Relaxed structures from a DFT study of Si in place of Al at the 180° domain wall on (10-10) in wurtzite AlN

They can include metastable forms and reference structures, such as a clean host or a free molecule. Learned potentials proposed many of the starting structures, and made any amorphous part.

The defect with the wall at one place (Al215N216Si, charge +1), relaxed in r2SCAN+rVV10:
432
Lattice="14.9181 0 0 0 12.4148 0 -0.0006 1.5534 24.2525" pbc="T T T"
N 2.721 2.243 0.942
Al 4.642 2.243 0.946
N 7.695 2.243 0.942
Al 9.615 2.243 0.947
N 12.668 2.243 0.943
Al 14.588 2.243 0.948
N 2.721 5.346 0.942
Al 4.642 5.346 0.947
N 7.695 5.346 0.943
Al 9.615 5.346 0.948
N 12.668 5.346 0.944
Al 14.588 5.346 0.949
N 2.721 8.45 0.942
Al 4.642 8.45 0.947
N 7.695 8.45 0.943
Al 9.615 8.45 0.948
N 12.668 8.45 0.944
Al 14.588 8.45 0.948
N 2.722 11.554 0.942
Al 4.642 11.554 0.946
N 7.695 11.554 0.943
Al 9.615 11.554 0.948
N 12.668 11.554 0.944
Al 14.588 11.554 0.948
N 0.253 0.691 1.819
Al 2.141 0.691 1.804
N 5.225 0.691 1.816
Al 7.113 0.691 1.805
N 10.198 0.691 1.818
Al 12.086 0.691 1.806
N 0.253 3.794 1.82
Al 2.141 3.794 1.805
N 5.225 3.794 1.817
Al 7.113 3.794 1.805
N 10.198 3.794 1.818
Al 12.087 3.794 1.806
N 0.253 6.899 1.82
Al 2.141 6.898 1.805
N 5.225 6.898 1.817
Al 7.113 6.898 1.805
N 10.198 6.898 1.818
Al 12.087 6.898 1.806
N 0.253 10.002 1.819
Al 2.141 10.002 1.805
N 5.225 10.002 1.816
Al 7.113 10.002 1.805
N 10.198 10.002 1.818
Al 12.086 10.002 1.806
N 2.732 0.691 3.606
Al 4.628 0.691 3.608
N 7.704 0.691 3.606
Al 9.6 0.691 3.61
N 12.678 0.691 3.608
Al 14.573 0.69 3.61
N 2.732 3.794 3.607
Al 4.628 3.795 3.609
N 7.705 3.794 3.606
Al 9.6 3.794 3.61
N 12.678 3.794 3.608
Al 14.573 3.793 3.612
N 2.732 6.899 3.607
Al 4.628 6.898 3.609
N 7.705 6.899 3.606
Al 9.6 6.898 3.61
N 12.678 6.899 3.608
Al 14.573 6.899 3.612
N 2.732 10.002 3.606
Al 4.628 10.002 3.608
N 7.704 10.002 3.606
Al 9.599 10.002 3.61
N 12.678 10.002 3.608
Al 14.573 10.002 3.611
N 0.246 2.24 4.509
Al 2.146 2.242 4.498
N 5.218 2.242 4.503
Al 7.117 2.243 4.498
N 10.192 2.242 4.505
Al 12.091 2.243 4.499
N 0.247 5.346 4.505
Al 2.146 5.346 4.497
N 5.218 5.346 4.502
Al 7.118 5.346 4.497
N 10.192 5.346 4.503
Al 12.091 5.346 4.498
N 0.246 8.453 4.509
Al 2.146 8.451 4.498
N 5.218 8.45 4.503
Al 7.117 8.45 4.498
N 10.192 8.451 4.505
Al 12.091 8.45 4.499
N 0.246 11.554 4.508
Al 2.146 11.554 4.497
N 5.218 11.554 4.502
Al 7.118 11.554 4.497
N 10.191 11.554 4.504
Al 12.089 11.554 4.497
N 2.73 2.241 6.297
Al 4.63 2.243 6.292
N 7.704 2.242 6.295
Al 9.601 2.243 6.293
N 12.68 2.241 6.299
Al 14.577 2.241 6.298
N 2.732 5.347 6.295
Al 4.631 5.346 6.291
N 7.705 5.347 6.295
Al 9.602 5.347 6.293
N 12.679 5.347 6.297
Al 14.576 5.347 6.293
Al 4.63 8.45 6.292
N 2.73 8.453 6.297
N 7.704 8.451 6.295
Al 9.601 8.45 6.294
N 12.68 8.452 6.299
Al 14.577 8.453 6.298
N 2.732 11.554 6.295
Al 4.631 11.554 6.291
N 7.703 11.554 6.295
Al 9.601 11.554 6.293
N 12.677 11.554 6.298
Al 14.573 11.554 6.294
N 0.246 0.681 7.212
Al 2.146 0.689 7.185
N 5.215 0.691 7.192
Al 7.115 0.691 7.186
N 10.192 0.69 7.194
Al 12.086 0.692 7.184
N 0.247 3.793 7.194
Al 2.145 3.795 7.185
N 5.218 3.794 7.19
Al 7.116 3.795 7.186
N 10.191 3.794 7.192
Al 12.088 3.795 7.186
N 0.247 6.9 7.194
Al 2.145 6.898 7.185
N 5.218 6.899 7.19
Al 7.116 6.898 7.186
N 10.192 6.899 7.191
Al 12.088 6.898 7.186
N 0.246 10.013 7.211
Al 2.146 10.004 7.185
N 5.215 10.002 7.192
Al 7.115 10.002 7.186
N 10.192 10.003 7.194
Al 12.086 10.002 7.184
N 2.721 0.685 8.988
Al 4.63 0.691 8.98
N 7.706 0.689 8.984
Al 9.604 0.692 8.983
N 12.682 0.69 8.988
Al 14.57 0.706 8.99
N 2.733 3.794 8.983
Al 4.633 3.796 8.98
N 7.703 3.794 8.983
Al 9.602 3.796 8.981
N 12.68 3.794 8.984
Al 14.577 3.8 8.981
N 2.733 6.899 8.983
Al 4.633 6.897 8.98
N 7.703 6.9 8.983
Al 9.602 6.897 8.981
N 12.68 6.9 8.984
Al 14.577 6.894 8.981
N 2.721 10.009 8.988
Al 4.63 10.002 8.98
N 7.706 10.004 8.984
Al 9.604 10.001 8.983
N 12.682 10.004 8.988
Al 14.569 9.987 8.989
N 0.248 2.242 9.88
Al 2.145 2.247 9.868
N 5.213 2.241 9.879
Al 7.113 2.243 9.871
N 10.192 2.243 9.878
Al 12.082 2.248 9.869
N 0.248 5.347 9.882
Al 2.144 5.347 9.87
N 5.217 5.347 9.878
Al 7.113 5.347 9.871
N 10.192 5.347 9.878
Al 12.085 5.347 9.871
Al 2.145 8.447 9.868
Al 12.081 8.446 9.869
N 0.249 8.452 9.88
N 5.213 8.452 9.879
Al 7.112 8.451 9.871
N 10.192 8.451 9.878
Al 2.162 11.554 9.885
N 5.215 11.554 9.876
Al 7.111 11.554 9.868
N 10.206 11.554 9.888
Al 12.089 11.554 9.855
N 0.216 11.554 9.986
N 2.729 2.237 11.668
Al 4.627 2.245 11.676
N 7.714 2.24 11.667
Al 9.601 2.242 11.674
N 12.693 2.239 11.665
Al 14.571 2.243 11.661
N 2.737 5.347 11.667
Al 4.628 5.347 11.676
N 7.711 5.347 11.667
Al 9.599 5.347 11.675
N 12.691 5.347 11.667
Al 14.577 5.347 11.678
Al 4.627 8.449 11.676
N 2.728 8.457 11.668
N 7.714 8.454 11.667
Al 9.601 8.451 11.674
N 12.693 8.456 11.665
Al 14.571 8.45 11.66
N 2.756 11.554 11.666
Al 4.645 11.554 11.675
N 7.706 11.554 11.666
Al 9.588 11.554 11.675
N 12.793 11.554 11.668
Si 14.569 11.554 11.672
N 0.238 3.778 12.539
Al 2.162 3.796 12.538
N 5.205 3.794 12.539
Al 7.128 3.795 12.535
N 10.185 3.793 12.536
Al 12.102 3.797 12.535
N 0.238 6.916 12.539
Al 2.162 6.898 12.538
N 5.205 6.9 12.539
Al 7.128 6.899 12.535
N 10.186 6.901 12.536
Al 12.103 6.897 12.535
Al 2.185 10.014 12.53
N 5.203 10.001 12.542
Al 7.124 10 12.535
N 10.203 10.012 12.528
Al 12.109 9.992 12.541
N 0.211 10.098 12.486
N 0.211 13.011 12.486
Al 2.186 13.095 12.53
N 5.203 13.108 12.542
Al 7.124 13.108 12.535
N 10.203 13.096 12.528
Al 12.109 13.118 12.542
Al 0.335 3.796 14.421
N 2.253 3.796 14.411
Al 5.306 3.794 14.42
N 7.226 3.794 14.411
Al 10.279 3.796 14.418
N 12.201 3.795 14.41
Al 0.335 6.899 14.421
N 2.253 6.898 14.411
Al 5.306 6.9 14.42
N 7.226 6.9 14.411
Al 10.279 6.898 14.418
N 12.201 6.9 14.41
Al 0.324 10.016 14.421
N 2.231 10.001 14.395
Al 5.311 10.003 14.422
N 7.229 10.004 14.41
Al 10.282 10.004 14.417
N 12.208 10.005 14.408
Al 0.324 13.093 14.42
N 2.231 13.108 14.395
Al 5.311 13.106 14.422
N 7.229 13.105 14.41
Al 10.282 13.105 14.417
N 12.208 13.104 14.408
Al 2.832 2.244 15.275
N 4.718 2.24 15.283
Al 7.809 2.244 15.277
N 9.699 2.241 15.28
Al 12.778 2.246 15.278
N 14.668 2.235 15.268
Al 2.837 5.347 15.279
N 4.723 5.347 15.284
Al 7.807 5.347 15.277
N 9.696 5.347 15.283
Al 12.779 5.347 15.277
N 14.668 5.347 15.281
Al 2.832 8.45 15.275
Al 12.777 8.448 15.278
N 4.718 8.454 15.283
Al 7.809 8.451 15.277
N 9.699 8.454 15.28
N 14.668 8.46 15.268
Al 2.828 11.555 15.272
N 4.713 11.555 15.28
Al 7.811 11.554 15.278
N 9.701 11.554 15.282
Al 12.773 11.555 15.286
N 14.662 11.555 15.284
Al 0.346 2.241 17.078
N 2.24 2.241 17.067
Al 5.32 2.243 17.082
N 7.216 2.243 17.071
Al 10.292 2.243 17.082
N 12.189 2.243 17.071
Al 0.348 5.347 17.081
N 2.242 5.347 17.072
Al 5.321 5.347 17.083
N 7.216 5.347 17.073
Al 10.292 5.347 17.082
N 12.188 5.347 17.072
Al 0.346 8.454 17.078
N 2.24 8.454 17.067
Al 5.32 8.451 17.082
N 7.216 8.451 17.071
Al 10.292 8.451 17.082
N 12.189 8.452 17.071
Al 0.346 11.555 17.087
N 2.24 11.555 17.065
Al 5.319 11.555 17.081
N 7.215 11.555 17.07
Al 10.291 11.555 17.085
N 12.187 11.555 17.075
Al 2.83 3.795 17.968
N 4.728 3.794 17.968
Al 7.803 3.795 17.969
N 9.702 3.795 17.968
Al 12.774 3.796 17.969
N 14.674 3.793 17.963
Al 2.83 6.9 17.968
N 4.728 6.9 17.968
Al 7.803 6.899 17.969
N 9.702 6.9 17.968
Al 12.774 6.899 17.969
N 14.674 6.901 17.963
Al 2.83 10.003 17.968
N 4.728 10.004 17.968
Al 7.802 10.002 17.97
N 9.701 10.003 17.969
Al 12.774 10.002 17.972
N 14.673 10.003 17.967
Al 2.83 13.106 17.968
N 4.728 13.106 17.968
Al 7.802 13.107 17.97
N 9.701 13.107 17.969
Al 12.774 13.107 17.972
N 14.673 13.107 17.967
Al 0.343 3.795 19.764
N 2.242 3.795 19.759
Al 5.316 3.795 19.766
N 7.215 3.795 19.761
Al 10.289 3.796 19.766
N 12.188 3.795 19.76
Al 0.343 6.9 19.764
N 2.242 6.9 19.759
Al 5.316 6.899 19.766
N 7.215 6.899 19.761
Al 10.289 6.899 19.766
N 12.188 6.9 19.76
Al 0.343 10.003 19.767
N 2.242 10.004 19.758
Al 5.316 10.003 19.766
N 7.215 10.003 19.761
Al 10.288 10.003 19.767
N 12.187 10.003 19.762
Al 0.343 13.107 19.767
N 2.242 13.106 19.758
Al 5.316 13.107 19.766
N 7.215 13.107 19.761
Al 10.288 13.107 19.767
N 12.187 13.107 19.762
Al 2.833 2.244 20.652
N 4.729 2.244 20.657
Al 7.806 2.244 20.654
N 9.702 2.244 20.658
Al 12.778 2.244 20.655
N 14.674 2.244 20.657
Al 2.833 5.347 20.652
N 4.728 5.348 20.657
Al 7.806 5.347 20.653
N 9.702 5.347 20.657
Al 12.779 5.348 20.654
N 14.674 5.348 20.655
Al 2.833 8.451 20.653
N 4.729 8.451 20.657
Al 7.806 8.451 20.654
N 9.702 8.451 20.658
Al 12.778 8.451 20.655
N 14.674 8.451 20.657
Al 2.833 11.555 20.653
N 4.729 11.555 20.657
Al 7.806 11.555 20.654
N 9.701 11.555 20.658
Al 12.778 11.555 20.655
N 14.674 11.555 20.657
N 2.235 2.244 22.445
N 7.208 2.244 22.447
N 12.181 2.244 22.447
N 2.235 5.348 22.445
N 7.208 5.348 22.447
N 12.182 5.348 22.447
N 2.235 8.451 22.446
N 7.208 8.451 22.447
N 12.181 8.451 22.448
N 2.235 11.555 22.446
N 7.208 11.555 22.447
N 12.181 11.555 22.448
Al 0.348 2.244 22.458
Al 5.32 2.244 22.458
Al 10.293 2.244 22.459
Al 0.347 5.348 22.457
Al 5.32 5.348 22.457
Al 10.293 5.348 22.459
Al 0.347 8.451 22.458
Al 5.32 8.451 22.458
Al 10.293 8.451 22.459
Al 0.347 11.555 22.458
Al 5.32 11.555 22.458
Al 10.293 11.555 22.459
Al 2.819 3.796 23.315
N 4.739 3.796 23.32
Al 7.792 3.796 23.316
N 9.712 3.796 23.322
Al 12.764 3.796 23.317
N 14.685 3.796 23.322
Al 2.818 6.899 23.315
N 4.738 6.899 23.321
Al 7.792 6.899 23.316
N 9.712 6.899 23.322
Al 12.764 6.899 23.317
N 14.685 6.899 23.322
Al 2.819 10.003 23.315
N 4.739 10.003 23.321
Al 7.792 10.003 23.316
N 9.712 10.003 23.322
Al 12.764 10.003 23.317
N 14.685 10.003 23.322
Al 2.819 13.107 23.315
N 4.739 13.107 23.321
Al 7.792 13.107 23.316
N 9.712 13.107 23.322
Al 12.764 13.107 23.317
N 14.685 13.107 23.322

The defect with the wall at one place (Al215N216Si, charge +1), relaxed in r2SCAN+rVV10:
432
Lattice="14.9181 0 0 0 12.4148 0 -0.0006 1.5534 24.2525" pbc="T T T"
N 2.722 2.243 0.942
Al 4.642 2.243 0.947
N 7.695 2.242 0.942
Al 9.615 2.243 0.948
N 12.668 2.242 0.943
Al 14.588 2.242 0.947
N 2.722 5.346 0.942
Al 4.642 5.346 0.947
N 7.695 5.346 0.943
Al 9.615 5.346 0.948
N 12.668 5.346 0.943
Al 14.588 5.346 0.949
N 2.722 8.45 0.942
Al 4.642 8.45 0.947
N 7.695 8.45 0.943
Al 9.615 8.45 0.948
N 12.668 8.45 0.943
Al 14.588 8.45 0.948
N 2.722 11.554 0.942
Al 4.642 11.554 0.947
N 7.695 11.554 0.942
Al 9.615 11.554 0.948
N 12.668 11.554 0.943
Al 14.588 11.554 0.947
N 0.253 0.69 1.819
Al 2.141 0.691 1.804
N 5.225 0.691 1.817
Al 7.113 0.691 1.804
N 10.198 0.691 1.818
Al 12.086 0.691 1.805
N 0.253 3.793 1.819
Al 2.141 3.794 1.805
N 5.225 3.794 1.817
Al 7.114 3.794 1.805
N 10.199 3.794 1.818
Al 12.087 3.794 1.806
N 0.253 6.899 1.819
Al 2.141 6.898 1.805
N 5.225 6.898 1.817
Al 7.114 6.898 1.805
N 10.199 6.898 1.818
Al 12.087 6.898 1.806
N 0.253 10.002 1.819
Al 2.141 10.002 1.804
N 5.225 10.002 1.817
Al 7.113 10.002 1.805
N 10.198 10.002 1.818
Al 12.086 10.002 1.805
N 2.731 0.691 3.606
Al 4.627 0.691 3.608
N 7.704 0.691 3.606
Al 9.599 0.691 3.61
N 12.677 0.69 3.607
Al 14.572 0.69 3.61
N 2.731 3.794 3.607
Al 4.627 3.794 3.609
N 7.704 3.794 3.606
Al 9.6 3.794 3.61
N 12.678 3.794 3.608
Al 14.573 3.793 3.612
N 2.731 6.899 3.607
Al 4.627 6.898 3.609
N 7.704 6.899 3.606
Al 9.6 6.899 3.61
N 12.678 6.899 3.608
Al 14.573 6.899 3.612
N 2.731 10.002 3.606
Al 4.627 10.002 3.608
N 7.704 10.002 3.606
Al 9.599 10.002 3.61
N 12.677 10.002 3.608
Al 14.572 10.003 3.61
N 0.246 2.239 4.509
Al 2.145 2.242 4.498
N 5.217 2.242 4.503
Al 7.117 2.243 4.498
N 10.191 2.242 4.505
Al 12.09 2.242 4.499
N 0.246 5.346 4.504
Al 2.145 5.346 4.497
N 5.218 5.346 4.502
Al 7.117 5.346 4.497
N 10.191 5.346 4.503
Al 12.09 5.346 4.498
N 0.246 8.453 4.509
Al 2.145 8.451 4.498
N 5.217 8.45 4.503
Al 7.117 8.45 4.498
N 10.191 8.451 4.505
Al 12.09 8.45 4.499
N 0.245 11.554 4.508
Al 2.145 11.554 4.496
N 5.218 11.554 4.502
Al 7.117 11.554 4.497
N 10.19 11.554 4.505
Al 12.088 11.554 4.497
N 2.729 2.24 6.297
Al 4.629 2.243 6.291
N 7.703 2.242 6.295
Al 9.6 2.243 6.293
N 12.679 2.241 6.298
Al 14.575 2.24 6.298
N 2.731 5.347 6.295
Al 4.63 5.346 6.291
N 7.703 5.347 6.295
Al 9.601 5.346 6.292
N 12.677 5.347 6.296
Al 14.575 5.347 6.292
Al 4.629 8.45 6.291
N 2.729 8.453 6.297
N 7.703 8.451 6.295
Al 9.6 8.45 6.293
N 12.679 8.452 6.298
Al 14.575 8.453 6.297
N 2.73 11.554 6.295
Al 4.63 11.554 6.291
N 7.702 11.554 6.295
Al 9.599 11.554 6.293
N 12.676 11.554 6.297
Al 14.571 11.554 6.294
N 0.244 0.68 7.212
Al 2.145 0.689 7.186
N 5.214 0.691 7.192
Al 7.114 0.691 7.187
N 10.191 0.69 7.195
Al 12.085 0.691 7.184
N 0.245 3.793 7.193
Al 2.144 3.795 7.186
N 5.216 3.794 7.19
Al 7.114 3.795 7.186
N 10.19 3.794 7.192
Al 12.087 3.795 7.186
N 0.245 6.9 7.193
Al 2.144 6.898 7.186
N 5.216 6.899 7.19
Al 7.114 6.898 7.186
N 10.19 6.899 7.192
Al 12.087 6.898 7.186
N 0.244 10.013 7.212
Al 2.145 10.004 7.186
N 5.214 10.002 7.192
Al 7.114 10.002 7.187
N 10.191 10.003 7.195
Al 12.085 10.002 7.184
N 2.718 0.685 8.988
Al 4.627 0.691 8.979
N 7.704 0.689 8.984
Al 9.601 0.692 8.982
N 12.68 0.69 8.988
Al 14.567 0.706 8.989
N 2.73 3.794 8.983
Al 4.63 3.796 8.979
N 7.701 3.794 8.983
Al 9.598 3.796 8.98
N 12.678 3.794 8.984
Al 14.574 3.8 8.978
N 2.73 6.899 8.982
Al 4.63 6.897 8.979
N 7.701 6.9 8.983
Al 9.598 6.897 8.98
N 12.678 6.899 8.984
Al 14.574 6.894 8.978
N 2.718 10.008 8.988
Al 4.627 10.002 8.979
N 7.704 10.004 8.984
Al 9.601 10.002 8.982
N 12.68 10.004 8.988
Al 14.567 9.987 8.989
N 0.245 2.243 9.879
Al 2.144 2.247 9.873
N 5.211 2.241 9.879
Al 7.113 2.243 9.876
N 10.19 2.243 9.878
Al 12.082 2.248 9.873
N 0.246 5.347 9.88
Al 2.144 5.347 9.874
N 5.215 5.347 9.878
Al 7.113 5.347 9.875
N 10.19 5.347 9.878
Al 12.085 5.347 9.875
Al 2.144 8.447 9.873
Al 12.081 8.445 9.873
N 0.246 8.451 9.879
N 5.211 8.452 9.879
Al 7.113 8.451 9.876
N 10.19 8.451 9.878
Al 2.163 11.554 9.889
N 5.213 11.554 9.876
Al 7.11 11.554 9.872
N 10.206 11.554 9.89
Al 12.091 11.554 9.86
N 0.214 11.554 9.988
N 2.718 2.236 11.671
Al 4.628 2.244 11.671
N 7.705 2.241 11.67
Al 9.602 2.243 11.669
N 12.681 2.239 11.668
Al 14.569 2.246 11.655
N 2.727 5.347 11.669
Al 4.63 5.347 11.67
N 7.702 5.347 11.669
Al 9.6 5.347 11.67
N 12.68 5.347 11.67
Al 14.578 5.347 11.671
Al 4.628 8.45 11.671
Al 14.569 8.447 11.654
N 2.718 8.458 11.671
N 7.705 8.453 11.669
Al 9.602 8.451 11.669
N 12.681 8.455 11.668
N 2.746 11.554 11.668
Al 4.646 11.554 11.67
N 7.697 11.554 11.669
Al 9.588 11.554 11.671
N 12.786 11.554 11.669
Si 14.568 11.554 11.67
N 0.215 10.097 12.509
N 0.215 13.011 12.509
N 0.245 3.779 12.563
Al 2.143 3.796 12.562
N 5.213 3.794 12.563
Al 7.111 3.795 12.559
N 10.191 3.793 12.563
Al 12.083 3.798 12.561
N 0.245 6.915 12.563
Al 2.143 6.898 12.562
N 5.213 6.9 12.563
Al 7.111 6.899 12.56
N 10.191 6.901 12.563
Al 12.083 6.896 12.561
Al 2.161 10.015 12.553
N 5.213 10.001 12.565
Al 7.108 10 12.561
N 10.206 10.013 12.558
Al 12.091 9.99 12.567
Al 2.162 13.094 12.553
N 5.213 13.108 12.565
Al 7.108 13.109 12.561
N 10.206 13.096 12.558
Al 12.091 13.119 12.567
N 2.729 10.005 14.343
N 7.712 10.003 14.349
N 12.688 10.006 14.349
N 2.729 13.104 14.343
N 7.712 13.105 14.349
N 12.688 13.103 14.349
N 2.74 3.795 14.351
Al 4.629 3.796 14.366
N 7.71 3.794 14.351
Al 9.597 3.795 14.364
N 12.685 3.794 14.351
Al 14.571 3.795 14.364
N 2.74 6.899 14.351
Al 4.629 6.898 14.366
N 7.71 6.9 14.352
Al 9.597 6.899 14.364
N 12.685 6.9 14.351
Al 14.571 6.899 14.364
Al 4.626 10.002 14.365
Al 9.599 10.004 14.364
Al 14.565 10.016 14.376
Al 4.626 13.107 14.365
Al 9.599 13.105 14.364
Al 14.566 13.092 14.375
N 0.24 2.232 15.204
Al 2.162 2.245 15.22
N 5.205 2.241 15.226
Al 7.127 2.243 15.223
N 10.183 2.241 15.222
Al 12.099 2.246 15.224
N 0.238 5.347 15.22
Al 2.16 5.347 15.223
N 5.208 5.347 15.226
Al 7.128 5.347 15.223
N 10.181 5.347 15.224
Al 12.099 5.347 15.223
Al 2.162 8.449 15.22
Al 12.098 8.448 15.224
N 0.24 8.462 15.204
N 5.205 8.453 15.226
Al 7.127 8.451 15.223
N 10.183 8.453 15.222
N 0.24 11.554 15.224
Al 2.161 11.554 15.227
N 5.202 11.554 15.226
Al 7.126 11.554 15.222
N 10.182 11.554 15.225
Al 12.094 11.555 15.227
Al 0.334 2.241 17.101
N 2.252 2.243 17.093
Al 5.308 2.244 17.109
N 7.228 2.243 17.097
Al 10.278 2.243 17.107
N 12.201 2.242 17.096
Al 0.335 5.347 17.105
N 2.254 5.347 17.096
Al 5.308 5.347 17.108
N 7.228 5.347 17.098
Al 10.279 5.347 17.107
N 12.2 5.347 17.097
Al 0.334 8.454 17.101
N 2.252 8.452 17.093
Al 5.308 8.451 17.109
N 7.228 8.451 17.097
Al 10.278 8.451 17.107
N 12.201 8.452 17.096
Al 0.337 11.555 17.113
N 2.255 11.555 17.097
Al 5.307 11.555 17.11
N 7.227 11.555 17.097
Al 10.277 11.554 17.11
N 12.2 11.555 17.097
Al 2.836 3.795 17.963
N 4.723 3.795 17.972
Al 7.809 3.795 17.964
N 9.697 3.795 17.971
Al 12.781 3.795 17.963
N 14.67 3.793 17.965
Al 2.836 6.899 17.963
N 4.723 6.899 17.972
Al 7.809 6.899 17.964
N 9.697 6.9 17.971
Al 12.781 6.899 17.963
N 14.67 6.902 17.965
Al 2.837 10.001 17.965
N 4.723 10.002 17.973
Al 7.808 10.003 17.965
N 9.696 10.003 17.972
Al 12.78 10.003 17.965
N 14.669 10.003 17.968
Al 2.837 13.108 17.965
N 4.723 13.107 17.973
Al 7.808 13.107 17.965
N 9.697 13.106 17.972
Al 12.78 13.107 17.965
N 14.669 13.107 17.968
Al 0.347 3.795 19.768
N 2.244 3.795 19.758
Al 5.321 3.796 19.771
N 7.217 3.795 19.761
Al 10.293 3.795 19.771
N 12.19 3.795 19.759
Al 0.347 6.9 19.768
N 2.244 6.9 19.759
Al 5.321 6.899 19.771
N 7.217 6.899 19.761
Al 10.293 6.899 19.771
N 12.19 6.9 19.759
Al 0.347 10.002 19.771
N 2.244 10.003 19.759
Al 5.321 10.003 19.772
N 7.217 10.003 19.761
Al 10.293 10.003 19.772
N 12.19 10.003 19.761
Al 0.347 13.107 19.771
N 2.244 13.107 19.759
Al 5.321 13.107 19.772
N 7.217 13.107 19.761
Al 10.293 13.107 19.772
N 12.19 13.107 19.761
Al 2.834 2.244 20.652
N 4.73 2.244 20.658
Al 7.807 2.244 20.653
N 9.704 2.244 20.658
Al 12.779 2.244 20.652
N 14.676 2.244 20.656
Al 2.833 5.347 20.651
N 4.73 5.347 20.657
Al 7.807 5.348 20.652
N 9.704 5.347 20.657
Al 12.779 5.348 20.651
N 14.676 5.348 20.654
Al 2.834 8.451 20.652
N 4.73 8.451 20.658
Al 7.807 8.451 20.653
N 9.704 8.451 20.658
Al 12.779 8.451 20.652
N 14.676 8.451 20.656
Al 2.834 11.555 20.652
N 4.73 11.555 20.658
Al 7.807 11.555 20.653
N 9.703 11.555 20.658
Al 12.779 11.555 20.653
N 14.676 11.555 20.656
N 2.237 2.244 22.446
N 7.21 2.244 22.447
N 12.183 2.244 22.447
N 2.236 5.348 22.445
N 7.21 5.348 22.447
N 12.183 5.348 22.446
N 2.237 8.451 22.446
N 7.21 8.451 22.447
N 12.183 8.451 22.447
N 2.237 11.555 22.446
N 7.21 11.555 22.447
N 12.183 11.555 22.447
Al 0.349 2.244 22.459
Al 5.322 2.244 22.459
Al 10.295 2.244 22.46
Al 0.349 5.348 22.457
Al 5.322 5.348 22.459
Al 10.295 5.348 22.459
Al 0.349 8.451 22.459
Al 5.322 8.451 22.459
Al 10.295 8.451 22.46
Al 0.349 11.555 22.459
Al 5.322 11.555 22.459
Al 10.294 11.555 22.46
Al 2.82 3.796 23.315
N 4.74 3.796 23.321
Al 7.793 3.796 23.316
N 9.713 3.796 23.322
Al 12.765 3.796 23.316
N 14.686 3.796 23.321
Al 2.819 6.899 23.315
N 4.739 6.899 23.321
Al 7.793 6.899 23.316
N 9.713 6.899 23.322
Al 12.765 6.899 23.316
N 14.686 6.899 23.322
Al 2.82 10.003 23.315
N 4.74 10.003 23.321
Al 7.793 10.003 23.316
N 9.713 10.003 23.322
Al 12.765 10.003 23.316
N 14.686 10.003 23.322
Al 2.82 13.107 23.315
N 4.74 13.107 23.321
Al 7.793 13.107 23.316
N 9.713 13.107 23.322
Al 12.765 13.107 23.316
N 14.685 13.107 23.321
